Relaxed crystal structures

NaCu5 (P6/mmm), relaxed in r2SCAN:
{"group": "P6/mmm", "cell": {"a": 4.963, "c": 3.981}, "sites": [["Na", "1a", 0, 0, 0], ["Cu", "2c", "1/3", "2/3", 0], ["Cu", "3g", 0.5, 0, 0.5]]}

NaCu9 (P4/nmm), relaxed in r2SCAN:
{"group": "P4/nmm", "origin": 2, "cell": {"a": 3.535, "c": 22.51}, "sites": [["Cu", "2a", 0.75, 0.25, 0], ["Cu", "2c", 0.25, 0.25, 0.0807], ["Cu", "2c", 0.25, 0.25, 0.9193], ["Cu", "4f", 0.75, 0.25, 0.1614], ["Cu", "2c", 0.25, 0.25, 0.2422], ["Cu", "2c", 0.25, 0.25, 0.7578], ["Cu", "4f", 0.75, 0.25, 0.3217], ["Na", "2c", 0.25, 0.25, 0.4292]]}

CsCu6 (P-3m1), no spin, relaxed in r2SCAN:
{"group": "P-3m1", "cell": {"a": 4.977, "c": 15.752}, "sites": [["Cu", "1a", 0, 0, 0], ["Cu", "3e", 0.5, 0, 0], ["Cu", "2d", "1/3", "2/3", 0.1349], ["Cu", "6i", 0.8344, 0.1656, 0.1309], ["Cs", "2d", "2/3", "1/3", 0.3292]]}

KCu14Ag3 (P-3m1), relaxed in r2SCAN:
{"group": "P-3m1", "cell": {"a": 5.011, "c": 27.419}, "sites": [["Cu", "1a", 0, 0, 0], ["Cu", "3e", 0.5, 0, 0], ["Cu", "2d", "1/3", "2/3", 0.0758], ["Cu", "6i", 0.8333, 0.1667, 0.0758], ["Cu", "2d", "2/3", "1/3", 0.1515], ["Cu", "6i", 0.1668, 0.8332, 0.1514], ["Cu", "2c", 0, 0, 0.2264], ["Cu", "6i", 0.5011, 0.4989, 0.2269], ["Ag", "2c", 0, 0, 0.3219], ["Ag", "2d", "1/3", "2/3", 0.3074], ["Ag", "2d", "2/3", "1/3", 0.3131], ["K", "2d", "1/3", "2/3", 0.4205]]}

KCu32Ag6 (P-3m1), relaxed in r2SCAN:
{"group": "P-3m1", "cell": {"a": 5.018, "c": 25.394}, "sites": [["Cu", "2d", "1/3", "2/3", 0.041], ["Cu", "6i", 0.8333, 0.1667, 0.0409], ["Cu", "2c", 0, 0, 0.1225], ["Cu", "6i", 0.5001, 0.4999, 0.1226], ["Cu", "2d", "2/3", "1/3", 0.2044], ["Cu", "6i", 0.1664, 0.8336, 0.2041], ["Cu", "2d", "1/3", "2/3", 0.2843], ["Cu", "6i", 0.8326, 0.1674, 0.2858], ["Ag", "2c", 0, 0, 0.3736], ["Ag", "2d", "1/3", "2/3", 0.3865], ["Ag", "2d", "2/3", "1/3", 0.378], ["K", "1b", 0, 0, 0.5]]}

K2NaCu32Ag6 (P-3m1), relaxed in r2SCAN:
{"group": "P-3m1", "cell": {"a": 5.015, "c": 31.439}, "sites": [["Cu", "2d", "1/3", "2/3", 0.0331], ["Cu", "6i", 0.8333, 0.1667, 0.033], ["Cu", "2c", 0, 0, 0.099], ["Cu", "6i", 0.5001, 0.4999, 0.0991], ["Cu", "2d", "2/3", "1/3", 0.1653], ["Cu", "6i", 0.1665, 0.8335, 0.1649], ["Cu", "2d", "1/3", "2/3", 0.2301], ["Cu", "6i", 0.8343, 0.1657, 0.2309], ["Ag", "2c", 0, 0, 0.3058], ["Ag", "2d", "1/3", "2/3", 0.3132], ["Ag", "2d", "2/3", "1/3", 0.3011], ["K", "2d", "2/3", "1/3", 0.3998], ["Na", "1b", 0, 0, 0.5]]}

Cs2KCu44Ag6 (P-3m1), relaxed in PBEsol:
{"group": "P-3m1", "cell": {"a": 5.01, "c": 39.802}, "sites": [["Cu", "1a", 0, 0, 0], ["Cu", "3e", 0.5, 0, 0], ["Cu", "2d", "1/3", "2/3", 0.0519], ["Cu", "6i", 0.8333, 0.1667, 0.0519], ["Cu", "2d", "2/3", "1/3", 0.1038], ["Cu", "6i", 0.1667, 0.8333, 0.1037], ["Cu", "2c", 0, 0, 0.1555], ["Cu", "6i", 0.4998, 0.5002, 0.1557], ["Cu", "2d", "1/3", "2/3", 0.2077], ["Cu", "6i", 0.8337, 0.1663, 0.2073], ["Cu", "2d", "2/3", "1/3", 0.2582], ["Cu", "6i", 0.1657, 0.8343, 0.2593], ["Ag", "2c", 0, 0, 0.3173], ["Ag", "2d", "1/3", "2/3", 0.3142], ["Ag", "2d", "2/3", "1/3", 0.3225], ["Cs", "2d", "1/3", "2/3", 0.3954], ["K", "1b", 0, 0, 0.5]]}

Cs2KCu44Ag6 (P-3m1), relaxed in r2SCAN:
{"group": "P-3m1", "cell": {"a": 5.034, "c": 40.561}, "sites": [["Cu", "1a", 0, 0, 0], ["Cu", "3e", 0.5, 0, 0], ["Cu", "2d", "1/3", "2/3", 0.051], ["Cu", "6i", 0.8333, 0.1667, 0.0511], ["Cu", "2d", "2/3", "1/3", 0.1022], ["Cu", "6i", 0.1667, 0.8333, 0.1021], ["Cu", "2c", 0, 0, 0.1531], ["Cu", "6i", 0.4999, 0.5001, 0.1532], ["Cu", "2d", "1/3", "2/3", 0.2044], ["Cu", "6i", 0.8336, 0.1664, 0.2041], ["Cu", "2d", "2/3", "1/3", 0.2543], ["Cu", "6i", 0.1658, 0.8342, 0.2551], ["Ag", "2c", 0, 0, 0.3129], ["Ag", "2d", "1/3", "2/3", 0.3096], ["Ag", "2d", "2/3", "1/3", 0.3184], ["Cs", "2d", "1/3", "2/3", 0.3917], ["K", "1b", 0, 0, 0.5]]}

Cs2KCu44Ag6 (P-3), relaxed in r2SCAN:
{"group": "P-3", "cell": {"a": 5.037, "c": 40.493}, "sites": [["Cu", "1a", 0, 0, 0], ["Cu", "3e", 0.5, 0, 0], ["Cu", "2d", "1/3", "2/3", 0.0511], ["Cu", "6g", 0.8333, 0.1666, 0.0511], ["Cu", "2d", "2/3", "1/3", 0.1022], ["Cu", "6g", 0.1667, 0.8335, 0.1023], ["Cu", "2c", 0, 0, 0.1535], ["Cu", "6g", 0.4998, 0.4993, 0.1533], ["Cu", "2d", "1/3", "2/3", 0.2039], ["Cu", "6g", 0.8348, 0.1697, 0.2045], ["Cu", "2d", "2/3", "1/3", 0.257], ["Cu", "6g", 0.156, 0.8218, 0.2547], ["Ag", "6g", 0.3384, 0.0125, 0.3136], ["Cs", "2d", "1/3", "2/3", 0.3917], ["K", "1b", 0, 0, 0.5]]}

Cs2KCu44Ag6 (P3), relaxed in r2SCAN:
{"group": "P3", "cell": {"a": 5.036, "c": 40.448}, "sites": [["Cu", "1a", 0, 0, 0], ["Cu", "3d", 0.5001, 0.5, 0], ["Cu", "1b", "1/3", "2/3", 0.0511], ["Cu", "3d", 0.8332, 0.1667, 0.0511], ["Cu", "1c", "2/3", "1/3", 0.1025], ["Cu", "3d", 0.1668, 0.8332, 0.1023], ["Cu", "1a", 0, 0, 0.1532], ["Cu", "3d", 0.4996, 0.5004, 0.1536], ["Cu", "1b", "1/3", "2/3", 0.2054], ["Cu", "3d", 0.8347, 0.1654, 0.2044], ["Cu", "1c", "2/3", "1/3", 0.2531], ["Cu", "3d", 0.1663, 0.8332, 0.2565], ["Ag", "1a", 0, 0, 0.3128], ["Ag", "1b", "1/3", "2/3", 0.3133], ["Ag", "1c", "2/3", "1/3", 0.315], ["Ag", "3d", 0.3313, 0.0028, 0.3725], ["Cs", "1b", "1/3", "2/3", 0.4511], ["K", "1a", 0, 0, 0.5586], ["Cs", "1c", "2/3", "1/3", 0.6678], ["Cu", "1b", "1/3", "2/3", 0.7435], ["Cu", "3d", 0.8343, 0.1656, 0.7448], ["Cu", "1c", "2/3", "1/3", 0.7954], ["Cu", "3d", 0.1672, 0.8328, 0.7954], ["Cu", "1a", 0, 0, 0.8464], ["Cu", "3d", 0.5, 0.5, 0.8465], ["Cu", "1b", "1/3", "2/3", 0.8976], ["Cu", "3d", 0.8334, 0.1666, 0.8976], ["Cu", "1c", "2/3", "1/3", 0.9487], ["Cu", "3d", 0.1666, 0.8334, 0.9488]]}
